Relaxed structures: Pm-3m RbCaF3(100) on Imma Zn2SnO4(001) [spinel (100)]

2 cells of RbCaF3(100) on 1 of Zn2SnO4(001), with [01-1] along [100]; the film is strained by −0.6% and −4.6% in the plane and +1.2% along its normal. The learned potential PET-MAD placed the film on the substrate, for up to three pairs of terminations. DFT then relaxed up to 6 Å on each side of the interface, with the rest of the substrate held and the rest of the film rigid, and the same atoms of each slab alone.

The interface (10 Ca, 30 F, 48 O, 10 Rb, 12 Sn and 24 Zn atoms), relaxed in r2SCAN+rVV10:
134
Lattice="5.9844 0 0 0 6.236 0 0 0 60.48" pbc="T T F"
Zn 2.978 4.676 6.848
O 5.98 0.123 7.097
O 5.983 2.992 7.098
Zn 1.309 1.557 7.24
Zn 4.669 1.558 7.234
O 2.989 0.202 7.287
O 2.989 2.913 7.285
Zn 5.981 4.676 7.963
O 1.63 4.675 9.323
O 4.353 4.677 9.326
Sn 2.992 0.018 9.397
O 1.607 1.558 9.399
O 4.376 1.558 9.4
Sn 2.992 3.098 9.396
Zn 0.001 1.558 10.597
O 2.992 3.232 11.429
O 2.992 6.123 11.43
Zn 1.496 4.677 11.524
Zn 4.488 4.677 11.524
O 0 3.224 11.65
O 0 6.13 11.65
Zn 2.992 1.559 12.467
Sn 0 0 13.689
O 1.399 1.559 13.694
O 4.585 1.559 13.694
Sn 0 3.118 13.689
O 1.399 4.677 13.683
O 4.585 4.677 13.683
Zn 2.992 4.677 14.91
O 0 0.106 15.727
O 0 3.013 15.727
Zn 1.496 1.559 15.853
Zn 4.488 1.559 15.853
O 2.992 0.106 15.98
O 2.992 3.013 15.98
Zn 0 4.677 16.797
Sn 2.992 0 18.018
O 1.593 1.559 18.013
O 4.391 1.559 18.013
Sn 2.992 3.118 18.018
O 1.593 4.677 18.024
O 4.391 4.677 18.024
Zn 0 1.559 19.24
O 2.992 3.224 20.056
O 2.992 6.13 20.056
Zn 1.496 4.677 20.183
Zn 4.488 4.677 20.183
O 0 3.224 20.31
O 0 6.13 20.31
Zn 2.992 1.559 21.126
Sn 0 0 22.348
Sn 0 3.118 22.348
O 1.399 4.677 22.342
O 4.585 4.677 22.342
O 1.399 1.559 22.354
O 4.585 1.559 22.354
Zn 2.992 4.677 23.57
O 0 0.106 24.386
O 0 3.013 24.386
Zn 1.496 1.559 24.513
Zn 4.488 1.559 24.513
O 2.992 0.106 24.64
O 2.992 3.013 24.64
Zn 0 4.677 25.456
O 1.606 1.56 26.647
O 4.384 1.56 26.653
Sn 2.995 3.121 26.674
O 1.599 4.678 26.681
O 4.387 4.678 26.687
Sn 2.996 6.234 26.674
Zn 0.007 1.56 27.834
O 2.98 3.214 28.716
O 2.981 6.142 28.716
Zn 1.498 4.679 28.838
O 0.002 3.216 28.894
Zn 4.454 4.677 28.871
O 0 6.14 28.894
Zn 2.952 1.56 29.803
Sn 5.972 0.008 30.912
Sn 5.975 3.114 30.912
O 1.339 1.56 30.996
O 4.651 4.678 30.962
O 4.582 1.562 31.092
O 1.339 4.68 31.066
F 0.009 0.016 33.072
F 0.021 3.104 33.072
Ca 1.685 4.685 33.394
Ca 4.352 1.568 33.467
F 2.995 0.019 34.011
F 3.018 3.136 34.015
F 1.263 4.683 35.634
F 4.762 1.561 35.659
Rb 1.519 1.579 35.793
Rb 4.503 4.7 35.788
F 0.017 0.013 37.894
F 3.009 0.013 37.894
Ca 4.505 1.572 37.894
F 0.017 3.131 37.894
F 3.009 3.131 37.894
Ca 1.513 4.69 37.894
Rb 1.513 1.572 40.14
F 4.505 1.572 40.14
F 1.513 4.69 40.14
Rb 4.505 4.69 40.14
F 0.017 0.013 42.385
F 3.009 0.013 42.385
Ca 4.505 1.572 42.385
F 0.017 3.131 42.385
F 3.009 3.131 42.385
Ca 1.513 4.69 42.385
Rb 1.513 1.572 44.631
F 4.505 1.572 44.631
F 1.513 4.69 44.631
Rb 4.505 4.69 44.631
F 0.017 0.013 46.877
F 3.009 0.013 46.877
Ca 4.505 1.572 46.877
F 0.017 3.131 46.877
F 3.009 3.131 46.877
Ca 1.513 4.69 46.877
Rb 1.51 1.569 49.096
F 4.508 1.575 49.115
F 1.516 4.693 49.115
Rb 4.503 4.687 49.096
F 0.009 0.005 51.343
F 3.005 0.015 51.337
F 0.013 3.132 51.337
F 3.001 3.124 51.343
Ca 4.503 1.57 51.368
Ca 1.511 4.688 51.368
Rb 1.516 1.574 53.431
Rb 4.509 4.691 53.431
F 4.512 1.577 53.598
F 1.52 4.695 53.598

The strained slab of Pm-3m RbCaF3(100) alone (10 Ca, 30 F and 10 Rb atoms), relaxed in r2SCAN+rVV10:
50
Lattice="5.9844 0 0 0 6.236 0 0 0 33.6" pbc="T T F"
F 3.769 1.587 6.728
F 1.224 5.138 6.737
Ca 5.489 0.245 6.753
F 0.78 2.017 6.762
Ca 2.498 3.363 6.752
F 4.216 4.706 6.758
F 5.485 0.243 8.944
Rb 2.492 0.255 8.944
F 2.495 3.358 8.944
Rb 5.491 3.37 8.963
Ca 5.486 0.243 11.189
F 0.998 1.802 11.189
F 3.99 1.802 11.189
Ca 2.494 3.361 11.189
F 0.998 4.92 11.189
F 3.99 4.92 11.189
Rb 2.494 0.243 13.435
F 5.486 0.243 13.435
F 2.494 3.361 13.435
Rb 5.486 3.361 13.435
Ca 5.486 0.243 15.68
F 0.998 1.802 15.68
F 3.99 1.802 15.68
Ca 2.494 3.361 15.68
F 0.998 4.92 15.68
F 3.99 4.92 15.68
Rb 2.494 0.243 17.926
F 5.486 0.243 17.926
F 2.494 3.361 17.926
Rb 5.486 3.361 17.926
Ca 5.486 0.243 20.172
F 0.998 1.802 20.172
F 3.99 1.802 20.172
Ca 2.494 3.361 20.172
F 0.998 4.92 20.172
F 3.99 4.92 20.172
Rb 2.491 0.24 22.391
F 5.489 0.246 22.41
F 2.497 3.364 22.41
Rb 5.484 3.358 22.391
F 0.994 1.804 24.632
F 3.982 1.795 24.638
F 0.99 4.913 24.638
F 3.986 4.921 24.632
Ca 5.485 0.241 24.663
Ca 2.492 3.359 24.663
Rb 2.498 0.245 26.726
Rb 5.49 3.362 26.726
F 5.494 0.248 26.893
F 2.501 3.366 26.893

The interface (10 Ca, 30 F, 48 O, 10 Rb, 12 Sn and 24 Zn atoms), relaxed in r2SCAN+rVV10:
134
Lattice="5.9844 0 0 0 6.236 0 0 0 60.48" pbc="T T F"
O 1.336 4.676 7.01
O 4.644 4.676 7.006
O 1.316 1.557 7.072
O 4.663 1.557 7.071
Sn 5.982 3.121 7.219
Sn 5.983 6.23 7.218
Zn 2.992 4.674 8.187
O 5.979 0.104 9.225
Zn 1.52 1.557 9.218
Zn 4.455 1.558 9.214
O 5.981 3.012 9.226
O 2.989 0.082 9.34
O 2.988 3.032 9.341
Zn -0.001 4.676 10.252
O 1.601 1.558 11.386
O 4.383 1.558 11.387
Sn 2.993 3.117 11.391
O 1.602 4.675 11.432
O 4.38 4.677 11.431
Sn 2.992 6.235 11.391
Zn 0 1.559 12.615
O 2.992 3.224 13.431
O 2.992 6.13 13.431
Zn 1.496 4.677 13.558
Zn 4.488 4.677 13.558
O 0 3.224 13.685
O 0 6.13 13.685
Zn 2.992 1.559 14.501
Sn 0 0 15.723
O 1.399 1.559 15.728
O 4.585 1.559 15.728
Sn 0 3.118 15.723
O 1.399 4.677 15.717
O 4.585 4.677 15.717
Zn 2.992 4.677 16.945
O 0 0.106 17.761
O 0 3.013 17.761
Zn 1.496 1.559 17.888
Zn 4.488 1.559 17.888
O 2.992 0.106 18.015
O 2.992 3.013 18.015
Zn 0 4.677 18.831
O 1.593 1.559 20.047
O 4.391 1.559 20.047
Sn 2.992 0 20.053
Sn 2.992 3.118 20.053
O 1.593 4.677 20.058
O 4.391 4.677 20.058
Zn 0 1.559 21.274
O 2.992 3.224 22.091
O 2.992 6.13 22.091
Zn 1.496 4.677 22.217
Zn 4.488 4.677 22.217
O 0 3.224 22.344
O 0 6.13 22.344
Zn 2.992 1.559 23.16
Sn 0 0 24.382
O 1.399 1.559 24.388
O 4.585 1.559 24.388
Sn 0 3.118 24.382
O 1.399 4.677 24.377
O 4.585 4.677 24.377
Zn 2.992 4.677 25.604
O 0.003 0.12 26.417
O 0.003 3.015 26.415
Zn 1.508 1.579 26.536
O 3.005 0.124 26.633
Zn 4.494 1.591 26.552
O 2.993 3.027 26.696
Zn 5.977 4.684 27.467
Sn 3.024 6.202 28.645
O 1.627 1.555 28.696
O 4.383 1.566 28.731
O 1.587 4.688 28.682
O 4.396 4.66 28.701
Sn 2.984 3.132 28.751
Zn 0.154 1.882 29.952
O 2.895 5.965 30.683
O 3.132 3.049 30.814
Zn 1.131 5.114 30.796
O 0.14 3.492 31
Zn 4.494 4.573 30.997
O 5.638 0.303 31.076
Zn 3.877 1.311 31.223
F 4.274 4.659 33.113
F 1.412 5.226 33.142
F 3.808 1.525 33.237
Ca 2.404 3.307 33.16
Ca 5.64 0.23 33.382
F 0.916 1.91 33.897
F 2.608 3.506 35.46
F 5.404 0.036 35.554
Rb 2.52 0.215 35.559
Rb 5.443 3.405 35.616
Ca 5.489 0.243 37.751
F 1 1.802 37.751
F 3.993 1.802 37.751
Ca 2.497 3.361 37.751
F 1 4.92 37.751
F 3.993 4.92 37.751
Rb 2.497 0.243 39.997
F 5.489 0.243 39.997
F 2.497 3.361 39.997
Rb 5.489 3.361 39.997
Ca 5.489 0.243 42.243
F 1 1.802 42.243
F 3.993 1.802 42.243
Ca 2.497 3.361 42.243
F 1 4.92 42.243
F 3.993 4.92 42.243
Rb 2.497 0.243 44.488
F 5.489 0.243 44.488
F 2.497 3.361 44.488
Rb 5.489 3.361 44.488
Ca 5.489 0.243 46.734
F 1 1.802 46.734
F 3.993 1.802 46.734
Ca 2.497 3.361 46.734
F 1 4.92 46.734
F 3.993 4.92 46.734
Rb 2.494 0.24 48.953
F 5.492 0.246 48.972
F 2.5 3.364 48.972
Rb 5.486 3.358 48.953
Ca 5.487 0.241 51.225
F 0.997 1.803 51.194
F 3.985 1.794 51.2
Ca 2.495 3.359 51.225
F 0.993 4.912 51.2
F 3.989 4.921 51.194
Rb 2.5 0.244 53.289
Rb 5.492 3.362 53.289
F 5.496 0.248 53.456
F 2.504 3.366 53.456

The interface (10 Ca, 30 F, 48 O, 10 Rb, 12 Sn and 24 Zn atoms), relaxed in r2SCAN+rVV10:
134
Lattice="5.9844 0 0 0 6.236 0 0 0 60.48" pbc="T T F"
O 1.336 4.676 6.991
O 4.644 4.676 6.988
O 1.316 1.557 7.054
O 4.663 1.557 7.053
Sn 5.982 3.121 7.2
Sn 5.983 6.23 7.2
Zn 2.992 4.674 8.168
O 5.979 0.104 9.206
Zn 1.52 1.557 9.2
Zn 4.455 1.558 9.195
O 5.981 3.012 9.207
O 2.989 0.082 9.321
O 2.988 3.032 9.322
Zn -0.001 4.676 10.233
O 1.601 1.558 11.367
O 4.383 1.558 11.368
Sn 2.993 3.117 11.372
O 1.602 4.675 11.413
O 4.38 4.677 11.412
Sn 2.992 6.235 11.372
Zn 0 1.559 12.596
O 2.992 3.224 13.412
O 2.992 6.13 13.412
Zn 1.496 4.677 13.539
Zn 4.488 4.677 13.539
O 0 3.224 13.666
O 0 6.13 13.666
Zn 2.992 1.559 14.482
Sn 0 0 15.704
O 1.399 1.559 15.71
O 4.585 1.559 15.71
Sn 0 3.118 15.704
O 1.399 4.677 15.698
O 4.585 4.677 15.698
Zn 2.992 4.677 16.926
O 0 0.106 17.742
O 0 3.013 17.742
Zn 1.496 1.559 17.869
Zn 4.488 1.559 17.869
O 2.992 0.106 17.996
O 2.992 3.013 17.996
Zn 0 4.677 18.812
Sn 2.992 0 20.034
O 1.593 1.559 20.028
O 4.391 1.559 20.028
Sn 2.992 3.118 20.034
O 1.593 4.677 20.04
O 4.391 4.677 20.04
Zn 0 1.559 21.256
O 2.992 3.224 22.072
O 2.992 6.13 22.072
Zn 1.496 4.677 22.199
Zn 4.488 4.677 22.199
O 0 3.224 22.326
O 0 6.13 22.326
Zn 2.992 1.559 23.142
Sn 0 0 24.364
O 1.399 1.559 24.369
O 4.585 1.559 24.369
Sn 0 3.118 24.364
O 1.399 4.677 24.358
O 4.585 4.677 24.358
Zn 2.992 4.677 25.585
O 5.973 0.123 26.389
O 5.974 3.001 26.389
Zn 4.45 1.54 26.506
Zn 1.495 1.577 26.558
O 2.962 0.093 26.67
O 3.003 3.019 26.672
Zn 5.931 4.681 27.381
O 1.567 4.645 28.63
O 4.381 1.53 28.653
O 1.614 1.578 28.694
Sn 3.067 3.141 28.718
O 4.395 4.715 28.665
Sn 2.962 6.226 28.724
Zn 5.867 1.275 29.884
Zn 0.749 4.394 30.391
O 2.816 0.053 30.761
O 3.111 3.329 30.752
O 5.815 5.919 31.032
O 0.367 2.696 31.125
Zn 4.17 4.916 31.265
Zn 2.064 1.749 31.369
Rb 4.829 1.669 33.201
F 1.992 1.499 33.339
F 4.324 4.645 33.276
Rb 1.494 4.86 33.372
F 5.875 0.236 35.398
F 0.425 3.366 35.441
Ca 4.604 4.656 35.536
Ca 1.682 1.545 35.568
F 3.48 2.78 35.694
F 2.804 5.892 35.714
F 1.58 1.547 37.792
Rb 4.647 1.466 37.847
F 4.704 4.67 37.779
Rb 1.639 4.584 37.866
Ca 1.646 1.502 40.03
F 0.15 3.061 40.03
F 3.142 3.061 40.03
Ca 4.639 4.62 40.03
F 0.15 6.179 40.03
F 3.142 6.179 40.03
F 1.646 1.502 42.276
Rb 4.639 1.502 42.276
Rb 1.646 4.62 42.276
F 4.639 4.62 42.276
Ca 1.646 1.502 44.521
F 0.15 3.061 44.521
F 3.142 3.061 44.521
Ca 4.639 4.62 44.521
F 0.15 6.179 44.521
F 3.142 6.179 44.521
F 1.646 1.502 46.767
Rb 4.639 1.502 46.767
Rb 1.646 4.62 46.767
F 4.639 4.62 46.767
Ca 1.646 1.502 49.013
F 0.15 3.061 49.013
F 3.142 3.061 49.013
Ca 4.639 4.62 49.013
F 0.15 6.179 49.013
F 3.142 6.179 49.013
F 1.65 1.504 51.255
Rb 4.639 1.503 51.275
Rb 1.647 4.621 51.275
F 4.642 4.622 51.255
Ca 1.648 1.501 53.44
F 3.141 3.062 53.447
Ca 4.64 4.619 53.44
F 0.149 6.18 53.447
F 0.147 3.056 53.472
F 3.139 6.174 53.472

The strained slab of Pm-3m RbCaF3(100) alone (10 Ca, 30 F and 10 Rb atoms), relaxed in r2SCAN+rVV10:
50
Lattice="5.9844 0 0 0 6.236 0 0 0 33.6" pbc="T T F"
F 1.633 1.475 6.722
F 4.636 4.658 6.722
Rb 4.63 1.494 6.784
Rb 1.64 4.661 6.781
Ca 1.636 1.511 8.95
Ca 4.629 4.627 8.95
F 3.476 0.284 8.986
F 5.777 2.732 8.976
F 2.785 3.405 8.962
F 0.484 5.854 8.996
F 1.639 1.522 11.206
F 4.627 4.618 11.206
Rb 4.636 1.502 11.279
Rb 1.635 4.612 11.278
Ca 1.639 1.504 13.451
F 0.143 3.063 13.451
F 3.135 3.063 13.451
Ca 4.631 4.622 13.451
F 0.143 6.181 13.451
F 3.135 6.181 13.451
F 1.639 1.504 15.697
Rb 4.631 1.504 15.697
Rb 1.639 4.622 15.697
F 4.631 4.622 15.697
Ca 1.639 1.504 17.943
F 0.143 3.063 17.943
F 3.135 3.063 17.943
Ca 4.631 4.622 17.943
F 0.143 6.181 17.943
F 3.135 6.181 17.943
F 1.639 1.504 20.188
Rb 4.631 1.504 20.188
Rb 1.639 4.622 20.188
F 4.631 4.622 20.188
Ca 1.639 1.504 22.434
F 0.143 3.063 22.434
F 3.135 3.063 22.434
Ca 4.631 4.622 22.434
F 0.143 6.181 22.434
F 3.135 6.181 22.434
F 1.642 1.506 24.676
Rb 4.632 1.506 24.696
Rb 1.64 4.624 24.696
F 4.635 4.624 24.676
Ca 1.64 1.503 26.861
F 0.14 3.058 26.894
F 3.134 3.064 26.868
Ca 4.633 4.621 26.861
F 0.142 6.182 26.868
F 3.132 6.176 26.894
